Relaxed surfaces of InTe3Zn3P (R3m)

Miller indices refer to the conventional cell with roughly a = 4.3 Å, c = 41.7 Å. A slab's termination, or an adsorbate's site, needn't be the most stable one. Unless it was free, the lattice is the bulk crystal's, which may come from another functional.

A (11-20) slab (5 In, 5 P, 15 Te and 15 Zn atoms), relaxed in r2SCAN:
40
Lattice="7.4124 0 0 2.4708 14.0256 0 0 0 22.8991" pbc="T T F"
Te 2.445 6.424 6.925
Te 7.401 2.821 6.953
Te 4.938 9.981 6.953
P 7.335 13.347 7.057
Zn 2.203 3.972 7.636
Zn 4.676 7.526 7.643
Zn 7.181 11.115 7.638
In 7.1 0.123 7.771
Zn 6.301 3.687 9.198
Zn 1.363 7.241 9.192
Zn 3.828 10.798 9.218
Te 3.795 2.822 9.317
Te 6.282 6.326 9.289
Te 8.749 9.873 9.3
In 6.278 13.952 9.288
P 3.827 13.165 9.364
Te 7.476 2.805 11.45
Zn 2.549 3.754 11.45
Te 2.534 6.379 11.45
Zn 5.047 7.245 11.45
Te 5.026 9.881 11.45
Zn 7.509 10.847 11.45
P 7.48 13.219 11.45
In 2.547 13.907 11.45
P 3.827 13.165 13.536
Te 3.795 2.822 13.582
Te 6.282 6.326 13.61
Te 8.749 9.873 13.599
In 6.278 13.952 13.611
Zn 6.301 3.687 13.701
Zn 1.363 7.241 13.707
Zn 3.828 10.798 13.681
In 7.1 0.123 15.128
Zn 2.203 3.972 15.263
Zn 4.676 7.526 15.256
Zn 7.181 11.115 15.261
P 7.335 13.347 15.842
Te 7.401 2.821 15.946
Te 4.938 9.981 15.946
Te 2.445 6.424 15.974

A (1 0 -1 16) slab (5 In, 5 P, 15 Te and 15 Zn atoms), relaxed in r2SCAN with the first 8 atoms held:
40
Lattice="4.2796 0 0 0 24.2369 0 0 0 23.2677" pbc="T T F"
Zn 0 6.258 11.517
Te 2.14 10.797 11.524
Zn 0 12.358 11.459
Zn 0 0.174 11.552
Te 2.14 4.715 11.557
Te 2.14 22.867 11.592
P 2.14 16.744 11.682
In 0 18.17 11.808
Te 2.14 4.566 7.041
Te 2.14 22.724 7.042
Te 2.14 16.622 7.136
P 2.14 10.72 7.211
Zn 0 5.831 7.761
Zn 0 17.854 7.829
Zn 0 23.96 7.763
In 0 11.865 7.888
Zn 2.14 9.435 9.163
Zn 2.14 3.273 9.307
Zn 2.14 21.422 9.319
Te 0 1.693 9.422
Te 0 7.812 9.383
Te 0 19.866 9.458
P 0 13.777 9.578
In 2.14 15.154 9.645
Te 0 1.742 13.704
Te 0 7.801 13.667
Te 0 13.872 13.662
Zn 2.14 15.454 13.692
Zn 2.14 3.349 13.831
Zn 2.14 9.397 13.77
P 0 19.731 13.832
In 2.14 21.102 13.952
Zn 0 11.918 15.327
Zn 0 5.876 15.35
Zn 0 17.981 15.364
In 0 23.747 15.406
Te 2.14 16.726 16.037
Te 2.14 4.627 16.104
Te 2.14 10.68 16.062
P 2.14 22.593 16.051

A (11-23) slab (5 In, 5 P, 15 Te and 15 Zn atoms), relaxed in r2SCAN with the first 16 atoms held:
40
Lattice="7.4124 0 0 -1.2354 14.1879 0 0 0 24.4799" pbc="T T F"
Te 1.235 9.516 10.356
Zn 3.706 10.461 10.5
P 3.706 12.791 10.855
In 6.177 13.504 10.964
Te 0 2.178 11.401
Zn 2.471 3.094 11.54
Te 2.471 5.687 11.936
Zn 4.942 6.602 12.076
Te 4.942 9.193 12.471
Zn 0 10.138 12.615
P 0 12.468 12.97
In 2.471 13.182 13.079
Te 3.706 1.856 13.516
Zn 6.177 2.771 13.656
Te 6.177 5.365 14.051
Zn 1.235 6.279 14.191
Te -0.102 2.763 6.917
Te 2.384 6.471 7.512
Zn 1.933 3.936 7.728
Te 4.804 9.947 8.132
Zn 4.602 7.401 8.415
P -0.24 13.244 8.641
Zn -0.364 10.961 8.904
Zn 6.318 3.324 9.156
Te 3.712 2.569 9.252
In 1.981 13.974 9.417
Te 6.192 5.949 9.849
Zn 1.248 6.907 9.822
Te 1.234 8.888 14.62
Zn 3.796 9.722 14.763
P 3.876 12.114 14.957
In -1.106 13.133 15.192
Zn 2.095 2.823 15.31
Te 7.262 1.667 15.85
Zn 4.562 6.266 15.845
Te 2.311 5.143 16.371
Zn -0.427 9.801 16.414
In 1.988 12.095 16.466
Te 4.781 8.593 16.952
P -0.223 11.939 17.352

A (1 0 -1 10) slab (4 In, 4 P, 12 Te and 12 Zn atoms), relaxed in r2SCAN with the first 16 atoms held:
32
Lattice="4.2796 0 0 0 18.6906 0 0 0 24.4175" pbc="T T F"
Te 2.14 9.616 9.951
P 0 0.156 10.053
Zn 0 11.127 10.267
In 2.14 1.514 10.503
Te 2.14 15.544 11.315
Te 0 6.136 11.37
Zn 0 17.078 11.611
Zn 2.14 7.648 11.685
Te 0 12.066 12.732
P 2.14 2.605 12.834
Zn 2.14 13.577 13.048
In 0 3.964 13.284
Te 0 17.993 14.096
Te 2.14 8.586 14.152
Zn 2.14 0.837 14.392
Zn 0 10.097 14.466
Te 0 6.906 7.024
P 2.14 16.301 7.162
Zn 2.14 7.932 7.958
In 0 17.247 8.038
Te 0 12.919 8.417
Te 2.14 3.476 8.481
Zn 2.14 14.467 8.629
Zn 0 4.923 8.791
Zn 0 15.811 15.325
In 2.14 6.181 15.508
Te 2.14 14.448 15.715
P 0 4.919 15.762
Zn 0 2.8 16.734
Zn 2.14 12.072 16.726
Te 2.14 1.45 17.056
Te 0 10.725 17.087
